Relaxed structures from a DFT study of interstitial B in ScAl7N8 (Cm)

They can include metastable forms and reference structures, such as a clean host or a free molecule. Learned potentials proposed many of the starting structures, and made any amorphous part.

A periodic cell (Al28BN32Sc4, charge +3), relaxed in r2SCAN:
65
Lattice="-5.0116 6.3218 5.4805 5.0116 6.3218 -5.4805 -5.0257 6.3218 -5.484" pbc="T T T"
Al 0.133 11.225 -8.11
N -0.677 9.481 -7.671
Al -2.701 9.482 -7.316
Al -2.501 12.665 -7.299
N -0.563 12.688 -7.279
Al -4.847 15.803 -5.672
N 2.001 6.314 -5.469
Al -4.993 9.481 -5.456
N -3.02 9.481 -5.473
Sc -0.089 9.481 -5.549
N 1.992 9.481 -5.501
N -3.03 12.664 -5.471
N -2.987 15.803 -5.489
Al 0.029 6.311 -5.441
N -0.602 7.819 -4.535
Al -2.499 7.873 -4.543
Al 2.528 7.929 -4.547
N -5.612 7.975 -4.519
N -5.612 10.986 -4.519
Al -2.499 11.089 -4.544
N -0.602 11.143 -4.535
Al -2.447 14.191 -4.537
N -5.651 14.538 -4.37
N -5.651 17.068 -4.37
B -5.786 15.803 -3.648
Al 0.03 7.885 -2.778
Al 0.031 11.077 -2.779
N -3.048 4.747 -2.712
Al -0.001 4.773 -2.703
N 1.909 4.763 -2.715
Al -4.989 7.941 -2.75
N -3.087 7.912 -2.735
N 1.926 7.893 -2.743
Al -4.989 11.02 -2.75
N -3.087 11.05 -2.735
N -3.048 14.216 -2.711
Al -4.879 14.059 -2.629
N -5.644 9.481 -1.97
N -0.607 6.353 -1.905
Al -7.504 9.481 -1.905
N -0.544 9.481 -1.871
N -0.607 12.609 -1.905
Al -2.419 3.16 -1.81
N -0.516 3.159 -1.813
Al -2.479 6.36 -1.838
Al -2.473 9.481 -1.839
Al -7.511 12.618 -1.819
N -5.573 12.596 -1.798
Al -2.479 12.602 -1.839
Al -4.983 6.329 0.039
N -3.011 6.326 0.012
Sc -0.078 6.38 0.041
Sc -5.093 9.481 -0.02
N -3.005 9.481 -0.005
N -8.041 12.621 0.009
Sc -0.077 12.582 0.041
Al -2.484 4.711 0.932
Al -2.645 7.91 0.944
Al -7.458 11.093 0.943
Al -2.645 11.052 0.943
N -5.588 7.796 1.007
N -5.588 11.166 1.007
N -3.085 4.747 2.737
Al -5.012 7.868 2.777
N -3.103 7.878 2.767

A periodic cell (Al28BN32Sc4, charge +1), relaxed in r2SCAN:
65
Lattice="-5.0116 6.3218 5.4805 5.0116 6.3218 -5.4805 -5.0257 6.3218 -5.484" pbc="T T T"
Al 0.166 11.162 -8.14
N -0.588 9.483 -7.609
Al -2.581 9.483 -7.458
Al -2.467 12.67 -7.293
N -0.514 12.67 -7.291
Sc -0.065 9.482 -5.561
Al -4.816 15.803 -5.596
Al -4.939 9.481 -5.479
N -2.978 9.483 -5.526
N 2.029 9.481 -5.484
N -2.994 12.67 -5.473
N -2.94 15.803 -5.487
Al 0.084 6.3 -5.437
Al -2.466 7.879 -4.58
Al -2.466 11.086 -4.579
N -0.566 7.811 -4.533
Al 2.558 7.91 -4.548
N -5.582 7.982 -4.526
N -5.581 10.981 -4.528
N -0.566 11.153 -4.534
Al -2.427 14.187 -4.527
N -5.569 14.499 -4.395
N -5.566 17.106 -4.392
B -6.077 15.807 -3.646
Al -4.961 7.936 -2.76
N -3.059 7.915 -2.768
Al 0.054 7.889 -2.77
Al -4.961 11.028 -2.762
N -3.059 11.049 -2.767
Al 0.054 11.075 -2.77
N -3.006 4.753 -2.697
Al 0.006 4.788 -2.695
N 1.876 4.832 -2.671
N 1.954 7.9 -2.74
Al -4.847 14.125 -2.662
N -3.007 14.211 -2.698
N -5.627 9.482 -1.99
N -0.607 6.372 -1.903
Al -7.484 9.482 -1.902
Al -2.451 9.482 -1.865
N -0.606 12.592 -1.902
Al -2.405 3.16 -1.799
N -0.513 3.16 -1.816
Al -2.471 6.379 -1.819
N -0.506 9.482 -1.846
Al -7.478 12.615 -1.812
N -5.525 12.616 -1.812
Al -2.47 12.587 -1.82
N -3.056 9.482 -0.107
Al -4.926 6.343 0.044
N -2.972 6.369 0.041
Sc -0.063 6.401 0.046
Sc -5.096 9.48 -0.026
N -8.006 12.615 0.008
N -2.974 12.592 0.04
Sc -0.064 12.561 0.048
Al -2.454 4.729 0.932
N -5.576 7.791 1.012
Al -2.539 8.044 1.013
Al -2.542 10.919 1.016
Al -7.441 11.097 0.954
N -5.577 11.172 1.01
N -3.057 4.742 2.741
N -3.132 7.811 2.808
Al -5.003 7.854 2.786

A periodic cell (Al28BN32Sc4, charge -1), relaxed in r2SCAN:
65
Lattice="-5.0116 6.3218 5.4805 5.0116 6.3218 -5.4805 -5.0257 6.3218 -5.484" pbc="T T T"
Al 0.087 10.977 -8.15
N -0.585 9.415 -7.358
Al -2.478 9.419 -7.293
Al -2.415 12.612 -7.349
N -0.512 12.597 -7.326
Al -0.346 6.41 -5.462
N 1.306 7.327 -5.494
Sc 0.207 9.239 -5.451
N -3.111 9.454 -5.519
N 2.289 9.621 -5.503
Sc -4.93 12.627 -5.487
N -2.863 12.602 -5.512
Al -4.927 15.738 -5.454
N -2.997 15.775 -5.477
Al -2.394 10.971 -4.644
N -0.51 11.042 -4.566
Al -2.401 14.188 -4.596
Al -2.664 7.903 -4.51
N -5.53 8.018 -4.475
N -5.555 11.003 -4.496
N -5.563 14.267 -4.487
N -0.859 7.842 -4.371
Al 2.626 8.07 -4.426
N -5.451 17.175 -4.435
N -3.047 10.933 -2.874
Al 0.057 4.737 -2.754
Al 0.065 11.014 -2.793
N -3.027 14.199 -2.814
N -3.037 4.7 -2.707
N 1.969 4.685 -2.688
Al -4.978 7.891 -2.694
N -3.115 7.886 -2.651
Al 0.001 7.857 -2.733
N 1.94 7.902 -2.671
Al -4.958 11.02 -2.748
Al -4.946 14.182 -2.707
Al -2.431 12.527 -2.102
N -0.546 12.607 -2.038
Al -2.381 3.123 -1.85
N -0.487 3.123 -1.887
N -0.59 6.281 -1.919
N -5.626 9.471 -1.927
Al -7.525 12.609 -1.856
N -5.62 12.585 -1.866
Al -2.479 6.296 -1.83
Al -7.505 9.486 -1.823
Al -2.413 9.463 -1.825
N -0.499 9.464 -1.803
B -2.865 12.545 -0.092
Al -0.004 3.182 -0.013
Al -4.956 6.262 0.005
N -3.01 6.337 0.011
Sc -4.958 9.515 -0.002
N -2.884 9.46 0.022
N -8.038 12.613 -0.018
Sc -0.163 12.585 -0.002
Al -2.399 4.802 0.939
N -5.538 7.796 0.93
Al -2.416 7.885 0.936
Al -7.537 11.054 0.949
N -5.635 11.167 0.982
Al -2.283 10.928 1.06
N -3.056 4.715 2.731
Al -4.932 7.867 2.696
N -3.04 7.866 2.731

A periodic cell (Al28BN32Sc4, charge -1, atomic moments summing to 1.1 μB), relaxed in r2SCAN:
65
Lattice="-5.0116 6.3218 5.4805 5.0116 6.3218 -5.4805 -5.0257 6.3218 -5.484" pbc="T T T"
Al 0.077 10.983 -8.158
N -0.583 9.412 -7.362
Al -2.419 12.615 -7.354
Al -2.476 9.425 -7.285
N -0.517 12.601 -7.326
N 1.276 7.204 -5.542
Sc 0.177 9.248 -5.462
Al -5.01 9.504 -5.488
N -3.099 9.471 -5.501
N 2.257 9.608 -5.505
Sc -4.931 12.624 -5.49
N -2.866 12.61 -5.511
Al -4.934 15.74 -5.454
N -3.009 15.775 -5.487
Al -0.377 6.403 -5.433
Al -2.4 10.993 -4.612
N -0.516 11.039 -4.571
Al -2.403 14.2 -4.601
Al -2.671 7.904 -4.504
N -5.511 8.03 -4.465
Al 2.639 8.066 -4.491
N -5.549 10.999 -4.492
N -5.556 14.26 -4.486
N -0.863 7.862 -4.364
N -5.478 17.173 -4.434
Al 0.054 4.741 -2.754
N -3.04 10.999 -2.804
Al 0.079 11.01 -2.803
N -3.021 14.22 -2.81
N -3.048 4.707 -2.708
N 1.97 4.685 -2.692
Al -4.979 7.898 -2.691
Al -0.001 7.863 -2.732
N 1.942 7.901 -2.716
Al -4.965 11.037 -2.735
Al -4.948 14.173 -2.71
N -3.116 7.895 -2.649
Al -2.36 12.606 -2.07
N -0.493 12.611 -2.08
Al -2.381 3.139 -1.851
N -0.484 3.129 -1.875
N -0.593 6.286 -1.92
N -5.625 9.476 -1.924
Al -7.537 12.607 -1.851
N -5.635 12.591 -1.858
Al -2.484 6.301 -1.83
Al -7.504 9.479 -1.837
Al -2.41 9.463 -1.82
N -0.497 9.47 -1.804
Al -4.959 6.264 0.004
N -3.01 6.315 0.013
N -2.885 9.392 0.009
Sc -4.956 9.522 -0.004
B -2.756 12.524 -0.028
N -8.031 12.621 -0.015
Sc -0.208 12.591 -0.02
Al -2.395 4.785 0.939
N -5.54 7.803 0.924
Al -2.41 7.854 0.938
Al -7.551 11.056 0.945
Al -2.322 10.852 1.038
N -5.658 11.154 0.998
N -3.048 4.708 2.724
Al -4.913 7.883 2.684
N -3.03 7.876 2.732

A periodic cell (Al28BN32Sc4, charge -3), relaxed in r2SCAN:
65
Lattice="-5.0116 6.3218 5.4805 5.0116 6.3218 -5.4805 -5.0257 6.3218 -5.484" pbc="T T T"
Al 0.014 11.023 -8.14
N -0.632 9.437 -7.384
Al -2.438 12.639 -7.385
Al -2.509 9.456 -7.321
N -0.539 12.658 -7.324
Sc 0.056 9.367 -5.478
N -3.036 9.483 -5.492
N 2.118 9.539 -5.463
Sc -4.928 12.619 -5.496
N -2.866 12.641 -5.526
N -3.144 15.748 -5.54
Al -4.963 9.507 -5.447
Al -2.415 11.052 -4.609
N -0.539 11.11 -4.587
Al -2.399 14.273 -4.631
N -0.71 7.775 -4.468
Al -2.603 7.869 -4.536
Al 2.646 7.989 -4.491
N -5.566 11.003 -4.481
N -5.563 14.225 -4.493
N -5.498 8.095 -4.427
N -5.411 17.17 -4.424
Al -0.023 4.747 -2.769
Al 0.027 7.868 -2.762
N -3.039 11.046 -2.832
Al 0.087 11.053 -2.818
N -3.049 14.267 -2.837
N 1.933 4.702 -2.699
N -3.076 7.913 -2.692
N 1.935 7.925 -2.704
Al -4.967 7.962 -2.682
Al -4.96 11.099 -2.674
Al -4.975 14.204 -2.733
N -3.15 4.72 -2.59
N -0.458 12.656 -2.154
Al -2.343 12.652 -2.038
N -0.61 6.324 -1.921
N -5.617 9.526 -1.877
N -0.505 9.488 -1.897
N -5.692 12.677 -1.874
Al -2.422 3.138 -1.817
N -0.51 3.142 -1.801
Al -2.502 6.313 -1.824
Al -7.503 9.498 -1.82
Al -2.398 9.509 -1.846
Al -7.593 12.652 -1.85
B -2.715 12.608 -0.074
N -3.024 6.304 0.023
Al -4.975 6.354 0.004
N -2.718 9.342 -0.024
Al -0.021 9.406 -0.014
Sc -4.813 9.767 0.028
N -3.909 11.706 0.045
N -8.044 12.633 -0.021
Sc -0.432 12.633 -0.038
Al -5.52 12.484 0.082
Al -2.417 4.748 0.938
Al -2.405 7.841 0.936
N -5.531 7.905 0.886
Al -2.366 10.941 0.948
Al -7.836 11.011 0.981
N -6.03 11.003 1.162
N -3.046 4.727 2.72
Al -4.94 7.936 2.653
N -3.061 7.919 2.712

A periodic cell (Al28BN32Sc4, charge -2, atomic moments summing to 0.6 μB), relaxed in r2SCAN:
65
Lattice="-5.0116 6.3218 5.4805 5.0116 6.3218 -5.4805 -5.0257 6.3218 -5.484" pbc="T T T"
Al 0.009 11.027 -8.16
N -0.635 9.445 -7.396
Al -2.439 12.638 -7.365
Al -2.513 9.452 -7.311
N -0.539 12.655 -7.328
Sc 0.038 9.389 -5.481
Al -4.959 9.51 -5.454
N -3.032 9.479 -5.483
N 2.108 9.506 -5.463
Sc -4.941 12.619 -5.495
N -2.877 12.645 -5.517
N -3.14 15.77 -5.527
Al -2.421 11.057 -4.6
N -0.546 11.118 -4.574
Al -2.409 14.275 -4.634
N -0.684 7.764 -4.485
Al -2.582 7.865 -4.539
N -5.576 10.993 -4.484
N -5.568 14.231 -4.495
Al 2.665 8 -4.45
N -5.498 8.086 -4.436
N -5.493 17.19 -4.448
Al -0.027 4.746 -2.755
Al 0.024 7.867 -2.758
N -3.042 11.049 -2.815
Al 0.079 11.055 -2.809
N -3.06 14.287 -2.847
N 1.921 4.705 -2.683
N -3.073 7.908 -2.704
N 1.936 7.924 -2.693
Al -4.962 7.955 -2.681
Al -4.966 11.086 -2.692
Al -4.981 14.215 -2.74
N -3.147 4.719 -2.628
N -0.498 12.648 -2.117
Al -2.381 12.689 -2.071
N -0.615 6.322 -1.922
N -5.615 9.52 -1.878
N -0.507 9.487 -1.894
N -5.668 12.671 -1.86
Al -2.432 3.144 -1.822
N -0.519 3.14 -1.805
Al -2.506 6.311 -1.83
Al -7.506 9.504 -1.813
Al -2.401 9.489 -1.85
Al -7.577 12.647 -1.848
B -2.766 12.655 -0.071
Al -4.981 6.349 0.002
N -3.032 6.287 0.014
N -2.729 9.328 -0.023
Al -0.025 9.413 -0.013
Sc -4.819 9.731 0.028
N -3.813 11.664 0.018
N -8.082 12.637 -0.022
Sc -0.341 12.647 -0.026
Al -5.425 12.501 0.052
Al -2.429 4.736 0.934
Al -2.411 7.823 0.935
N -5.537 7.901 0.895
Al -2.391 10.911 1.007
Al -7.77 11.026 0.967
N -5.967 11.05 1.128
N -3.049 4.73 2.724
Al -4.947 7.926 2.663
N -3.064 7.908 2.719

A periodic cell (Al28BN32Sc4, atomic moments summing to 0.5 μB), relaxed in r2SCAN:
65
Lattice="-5.0116 6.3218 5.4805 5.0116 6.3218 -5.4805 -5.0257 6.3218 -5.484" pbc="T T T"
Al 0.17 11.151 -8.146
N -0.557 9.451 -7.63
Al -2.556 9.48 -7.478
Al -2.455 12.674 -7.299
N -0.506 12.673 -7.305
Sc -0.076 9.451 -5.586
Al -4.827 15.81 -5.606
Al -4.941 9.468 -5.485
N -2.971 9.473 -5.527
N 2.01 9.473 -5.485
N -2.934 12.661 -5.491
N -2.943 15.805 -5.486
N -3.009 6.295 -5.449
Al 0.075 6.303 -5.406
N 2.035 6.275 -5.438
Sc -5.034 12.699 -5.33
Al -2.463 7.877 -4.564
Al -2.452 11.083 -4.579
N -0.567 7.814 -4.501
Al 2.554 7.915 -4.55
N -5.586 7.975 -4.526
N -5.622 10.918 -4.547
N -0.553 11.137 -4.549
Al -2.425 14.177 -4.519
N -5.628 14.55 -4.457
N -5.569 17.127 -4.402
B -6.096 15.811 -3.657
N -3.059 7.915 -2.756
Al -4.96 7.953 -2.762
N -3.038 11.043 -2.765
Al -4.956 11.116 -2.802
Al 0.048 11.074 -2.781
Al -4.834 13.985 -2.788
N -3 4.756 -2.689
Al 0.006 4.805 -2.663
N 1.878 4.84 -2.668
Al 0.054 7.886 -2.74
N 1.962 7.908 -2.738
N -2.98 14.231 -2.689
N -5.616 9.517 -2.004
N -0.598 6.382 -1.873
Al -7.473 9.495 -1.906
Al -2.455 9.486 -1.862
N -0.508 9.495 -1.852
N -0.606 12.596 -1.915
Al -2.405 3.16 -1.792
N -0.508 3.157 -1.816
Al -2.452 6.379 -1.801
Al -7.488 12.619 -1.791
Al -2.473 12.595 -1.828
N -5.572 12.614 -1.716
N -3.07 9.493 -0.109
Al -4.94 6.339 0.033
N -2.997 6.363 0.042
Sc -5.104 9.502 -0.037
Sc -0.068 12.565 0.044
Al -2.469 4.722 0.927
N -5.568 7.801 0.998
Al -2.553 8.044 0.998
Al -2.543 10.919 1.02
Al -7.44 11.097 0.966
N -5.579 11.169 1.041
N -3.066 4.75 2.744
N -3.135 7.808 2.805
Al -5.006 7.859 2.776

A periodic cell (Al28BN32Sc4, charge +2, atomic moments summing to 0.5 μB), relaxed in r2SCAN:
65
Lattice="-5.0116 6.3218 5.4805 5.0116 6.3218 -5.4805 -5.0257 6.3218 -5.484" pbc="T T T"
Al 0.131 11.184 -8.131
N -0.657 9.481 -7.633
Al -2.648 9.481 -7.362
Al -2.492 12.663 -7.297
N -0.549 12.675 -7.287
Sc -0.085 9.481 -5.556
Al -4.851 15.803 -5.623
N 2.002 6.297 -5.457
Al -4.983 9.481 -5.464
N -3.019 9.481 -5.492
N 2.002 9.481 -5.494
N -3.02 12.663 -5.473
N -2.982 15.803 -5.486
Al 0.04 6.309 -5.441
Al -2.495 7.877 -4.557
Al -2.495 11.085 -4.557
N -0.597 7.817 -4.532
Al 2.53 7.921 -4.548
N -5.611 7.976 -4.521
N -5.61 10.986 -4.521
N -0.597 11.145 -4.532
Al -2.45 14.191 -4.534
N -5.634 14.513 -4.385
N -5.634 17.093 -4.385
B -5.987 15.803 -3.647
Al -4.988 7.937 -2.754
Al 0.03 7.887 -2.771
Al -4.988 11.025 -2.754
Al 0.03 11.075 -2.771
N -3.044 4.746 -2.709
Al -0.005 4.778 -2.701
N 1.889 4.787 -2.699
N -3.085 7.912 -2.746
N 1.93 7.893 -2.741
N -3.085 11.051 -2.746
Al -4.881 14.1 -2.65
N -3.044 14.216 -2.708
N -5.648 9.481 -1.975
N -0.618 6.358 -1.903
Al -7.508 9.481 -1.9
N -0.536 9.481 -1.853
N -0.617 12.604 -1.903
Al -2.423 3.159 -1.808
N -0.525 3.159 -1.815
Al -2.488 6.363 -1.831
Al -2.471 9.481 -1.849
Al -7.504 12.621 -1.817
N -5.561 12.609 -1.807
Al -2.488 12.6 -1.831
Al -4.971 6.331 0.039
N -3.01 6.343 0.023
Sc -0.078 6.392 0.045
Sc -5.099 9.481 -0.02
N -3.032 9.481 -0.047
N -8.032 12.621 0.008
Sc -0.078 12.57 0.045
Al -2.481 4.719 0.932
Al -7.462 11.093 0.946
N -5.594 7.792 1.007
Al -2.599 7.956 0.966
Al -2.599 11.007 0.966
N -5.594 11.17 1.007
N -3.082 4.747 2.739
Al -5.017 7.862 2.779
N -3.123 7.853 2.781

A periodic cell (Al28BN32Sc4, atomic moments summing to 0.5 μB), relaxed in r2SCAN:
65
Lattice="-5.0116 6.3218 5.4805 5.0116 6.3218 -5.4805 -5.0257 6.3218 -5.484" pbc="T T T"
Al 0.014 11.124 -8.235
Al -2.517 9.542 -7.351
N -0.638 9.562 -7.42
Al -2.553 12.697 -7.419
N -0.665 12.696 -7.396
Sc -4.991 6.376 -5.509
Al 0.034 6.365 -5.499
N 1.985 6.382 -5.491
Al -4.977 9.494 -5.499
N -3.072 9.497 -5.525
N 2.126 9.546 -5.511
Sc 0.027 9.642 -5.497
N -2.928 12.694 -5.529
Al -4.992 15.901 -5.505
N -3.09 15.894 -5.53
Al -0.649 12.7 -5.439
N -0.561 7.897 -4.582
Al -2.441 7.952 -4.612
Al 2.564 7.961 -4.584
N -5.598 8.033 -4.523
N -5.453 10.972 -4.473
Al -2.649 11.062 -4.521
Al -2.67 14.335 -4.516
N -5.462 14.416 -4.48
N -5.591 17.369 -4.521
N -0.814 11.134 -4.431
N -3.055 4.79 -2.785
Al 0.063 4.763 -2.83
N 1.94 4.774 -2.791
Al -5.002 7.946 -2.754
N -3.057 7.955 -2.777
Al 0.066 7.977 -2.827
N 1.941 7.977 -2.792
Al 0.011 11.135 -2.778
Al -4.976 11.08 -2.686
N -3.106 11.094 -2.683
Al -4.984 14.307 -2.691
N -3.118 14.3 -2.672
Al -2.335 6.367 -2.066
N -0.487 6.37 -2.092
N -0.609 12.691 -1.95
Al -2.419 3.223 -1.857
N -0.512 3.22 -1.851
Al -7.526 9.53 -1.865
N -5.644 9.506 -1.928
Al -2.409 9.533 -1.859
N -0.507 9.526 -1.866
Al -7.46 12.697 -1.88
N -5.561 12.694 -1.857
Al -2.502 12.697 -1.857
N -2.31 6.347 -0.084
Sc -0.074 6.371 -0.061
B -3.66 6.488 0.02
Sc -4.949 9.381 -0.009
N -2.848 9.56 -0.034
N -7.931 12.693 -0.048
Al -2.307 8.087 0.949
Al -7.447 11.104 0.86
N -5.563 11.147 0.891
Al -2.438 11.13 0.898
Al -2.296 4.673 0.953
N -5.861 7.932 1.066
N -3.06 4.805 2.684
Al -5.014 7.931 2.706
N -3.069 7.949 2.689

A periodic cell (Al56BN64Sc8, charge +3), relaxed in r2SCAN:
129
Lattice="-10.0372 -6.3218 -0.0035 10.0372 -6.3218 0.0035 0.0141 -6.3218 10.9645" pbc="T T T"
Al 0.05 -9.483 0.005
N 2.004 -9.483 0.01
Sc 9.958 -6.382 0.027
N -8.045 -6.346 0.001
Al -4.994 -6.335 0.006
N -3.004 -6.325 0.009
Sc -0.079 -6.261 0.024
N 1.992 -6.298 0.005
Al 5.043 -6.309 0.01
N 7.033 -6.318 0.013
Al 2.528 -11.092 0.938
Al -2.455 -11.034 0.946
Al -7.449 -7.878 0.931
Al -2.455 -7.931 0.947
Al 2.528 -7.873 0.938
Al 7.375 -7.91 0.933
Al 2.588 -4.766 0.935
Al -2.663 -4.734 0.93
N -0.558 -10.994 0.971
N -0.558 -7.971 0.97
N -5.589 -7.814 0.979
N 4.427 -7.784 0.98
N -5.61 -4.859 0.976
N 4.448 -4.83 0.982
N -0.637 -4.426 1.106
N -0.637 -1.895 1.106
B -0.776 -3.161 1.83
Al -4.978 -11.076 2.743
N -3.072 -11.073 2.746
Al 0.048 -11.013 2.743
Al 0.049 -7.953 2.742
Al -4.978 -7.889 2.744
N -3.072 -7.892 2.746
Al 5.005 -7.867 2.748
Al -5.032 -4.777 2.744
Al 0.147 -14.063 2.844
N 1.95 -11.05 2.757
N -8.068 -7.903 2.754
N 1.95 -7.916 2.757
N 6.927 -7.878 2.756
Al 0.147 -4.902 2.844
N -3.111 -4.766 2.753
N 1.969 -4.74 2.757
N -0.672 -3.161 3.289
N -0.627 -9.483 3.537
N -5.633 -6.334 3.549
Al -2.511 -9.483 3.643
Al 7.329 -9.483 3.648
N 4.404 -6.31 3.552
Al -2.465 -12.623 3.664
N -0.535 -12.601 3.68
Al 2.545 -12.618 3.662
Al -7.427 -9.483 3.669
N -5.535 -9.483 3.657
Al 2.587 -9.483 3.662
N 4.518 -9.483 3.662
N -0.535 -6.364 3.679
Al -2.465 -6.342 3.664
Al 2.545 -6.347 3.662
Sc 9.959 -9.482 5.419
Sc 5.016 -12.652 5.493
Sc -5.022 -12.634 5.489
N -2.947 -12.643 5.478
Al 0.047 -12.629 5.537
N 1.986 -12.64 5.494
N -8.047 -9.483 5.452
Al -4.977 -9.483 5.51
N -3.028 -9.482 5.493
Sc -0.002 -9.482 5.479
N 2.072 -9.483 5.477
Al 5.039 -9.482 5.527
N 7.039 -9.482 5.494
N -2.947 -6.322 5.479
Al 0.047 -6.335 5.537
N 1.985 -6.325 5.493
Al -2.465 -14.196 6.431
Al 2.534 -14.244 6.421
Al -2.471 -11.073 6.423
Al 7.572 -11.091 6.435
Al -7.503 -11.043 6.417
Al 2.562 -11.047 6.424
Al -2.471 -7.892 6.423
Al 2.562 -7.918 6.424
N -0.57 -14.152 6.453
N -0.587 -11.157 6.469
N -5.621 -10.961 6.457
N 4.445 -10.972 6.472
N -5.621 -8.003 6.457
N 4.445 -7.993 6.471
N -0.587 -7.808 6.469
N -0.57 -4.813 6.452
Al -4.975 -14.237 8.224
N -3.065 -14.237 8.234
Al 0.041 -14.215 8.232
N 1.937 -14.204 8.233
Al -9.997 -11.072 8.228
N -8.101 -11.084 8.229
N -3.086 -11.054 8.232
Al 0.045 -11.096 8.202
N 1.943 -11.071 8.234
N 6.973 -11.051 8.237
Al -5.002 -11.047 8.216
Al 5.062 -11.05 8.228
Al -5.002 -7.918 8.215
N -3.086 -7.912 8.232
Al 0.044 -7.87 8.203
N 1.943 -7.895 8.234
N -5.656 -9.483 8.999
N 4.426 -9.482 9.023
Al -2.423 -15.804 9.132
N -0.51 -15.804 9.139
Al 2.501 -15.805 9.1
Al -7.468 -12.646 9.132
N -5.545 -12.647 9.144
Al -2.505 -12.644 9.099
N -0.609 -12.641 9.051
Al 2.569 -12.641 9.136
N 4.493 -12.64 9.148
Al 7.532 -12.644 9.103
Al -2.481 -9.483 9.118
N -0.544 -9.483 9.102
Al 2.566 -9.483 9.077
N -0.609 -6.325 9.051
Al 0.182 -9.483 10.777
Sc -4.984 -15.804 10.948
Sc 4.921 -15.804 10.939
N -2.916 -15.804 10.96
N -3.012 -9.483 10.954
N 2.029 -9.483 10.959

A periodic cell (Al56BN64Sc8, charge +1), relaxed in r2SCAN:
129
Lattice="-10.0372 -6.3218 -0.0035 10.0372 -6.3218 0.0035 0.0141 -6.3218 10.9645" pbc="T T T"
Al 0.025 -9.483 0.006
N 1.978 -9.483 0.003
N 7.039 -6.362 0.027
Sc 9.934 -6.396 0.031
Al -4.965 -6.308 0.018
N -2.998 -6.282 0.025
Al 5.072 -6.335 0.021
Sc -0.103 -6.248 0.027
Al -2.473 -11.058 0.939
Al 2.511 -11.093 0.931
Al -7.45 -7.867 0.923
Al -2.473 -7.908 0.939
Al 2.511 -7.873 0.931
Al 2.587 -4.776 0.926
N -0.577 -10.99 0.971
N -0.576 -7.976 0.97
Al 7.462 -8.037 0.998
N -5.58 -7.801 0.973
N 4.396 -7.79 0.983
N -5.642 -4.854 0.979
N 4.457 -4.842 0.975
Al -2.574 -4.606 0.995
N -0.577 -4.47 1.072
N -0.577 -1.854 1.073
B -1.097 -3.16 1.825
N -3.079 -11.068 2.747
Al 0.029 -11.028 2.737
N -8.048 -7.906 2.746
Al -4.986 -7.884 2.742
N -3.079 -7.898 2.748
Al 0.029 -7.938 2.737
Al 4.99 -7.863 2.749
Al -5.047 -4.781 2.746
Al 5.052 -4.76 2.745
N 1.989 -4.737 2.749
Al 0.155 -14.132 2.801
N 1.93 -11.051 2.754
N 1.93 -7.915 2.753
N 6.866 -7.814 2.794
N -3.171 -4.83 2.789
Al 0.155 -4.833 2.8
N -0.604 -3.161 3.345
N -0.633 -9.483 3.535
Al 7.437 -9.483 3.505
Al -2.518 -9.483 3.633
N -5.66 -6.341 3.553
N 4.377 -6.303 3.556
Al -2.466 -12.626 3.657
N -0.525 -12.631 3.66
Al 2.524 -12.625 3.655
Al -7.434 -9.482 3.665
N -5.535 -9.483 3.654
Al 2.572 -9.483 3.654
N 4.48 -9.483 3.653
Al -2.466 -6.339 3.656
N -0.525 -6.334 3.659
Al 2.524 -6.34 3.654
N 7.045 -9.483 5.446
Sc 9.95 -9.483 5.403
Sc -5.015 -12.637 5.476
N -2.942 -12.634 5.478
Al 0.038 -12.635 5.521
N 1.98 -12.638 5.494
N -8.034 -9.483 5.457
Al -4.98 -9.483 5.504
N -3.028 -9.483 5.488
Sc -0.004 -9.483 5.472
N 2.066 -9.483 5.476
Al 5.072 -9.483 5.491
Sc -5.015 -6.329 5.476
N -2.942 -6.332 5.478
Al 0.039 -6.33 5.52
N 1.98 -6.327 5.493
Al -2.467 -14.208 6.407
Al 2.532 -14.244 6.416
N -0.573 -14.145 6.449
Al -2.466 -11.075 6.417
Al 7.571 -11.08 6.41
Al -7.505 -11.043 6.412
Al 2.566 -11.046 6.417
Al -2.465 -7.89 6.417
Al 2.566 -7.919 6.417
N -0.573 -4.82 6.448
N -0.581 -11.154 6.465
N -5.62 -10.966 6.451
N 4.451 -10.967 6.458
N -5.62 -7.999 6.451
N 4.451 -7.998 6.458
N -0.581 -7.811 6.465
Al -4.972 -14.235 8.216
N -3.064 -14.233 8.226
Al 0.03 -14.207 8.225
N 1.929 -14.202 8.227
N -8.108 -11.086 8.223
N -3.085 -11.054 8.211
Al 0.047 -11.087 8.208
N 1.952 -11.072 8.228
Al 5.066 -11.053 8.219
N 6.974 -11.055 8.23
Al -4.999 -11.043 8.212
Al -4.999 -7.923 8.211
N -3.085 -7.912 8.211
Al 0.047 -7.878 8.209
N 1.952 -7.893 8.228
Al 0.03 -4.759 8.225
N -0.614 -12.634 9.036
N -5.677 -9.483 8.983
N 4.429 -9.483 9.01
N -0.614 -6.331 9.037
Al -2.431 -15.805 9.127
N -0.518 -15.805 9.131
Al 2.486 -15.805 9.097
Al 7.528 -12.658 9.116
Al -7.467 -12.642 9.136
N -5.539 -12.642 9.142
Al -2.51 -12.63 9.113
Al 2.57 -12.645 9.139
N 4.498 -12.645 9.145
Al -2.477 -9.483 9.103
N -0.523 -9.483 9.125
Al 2.565 -9.483 9.079
Sc 4.912 -15.805 10.933
N -3.08 -9.483 10.856
Al 0.197 -9.483 10.851
Sc 5.037 -9.483 10.949
N -2.929 -15.805 10.956
N -8.034 -12.662 10.954
N 2.004 -12.625 10.959
N 2.065 -9.483 10.954
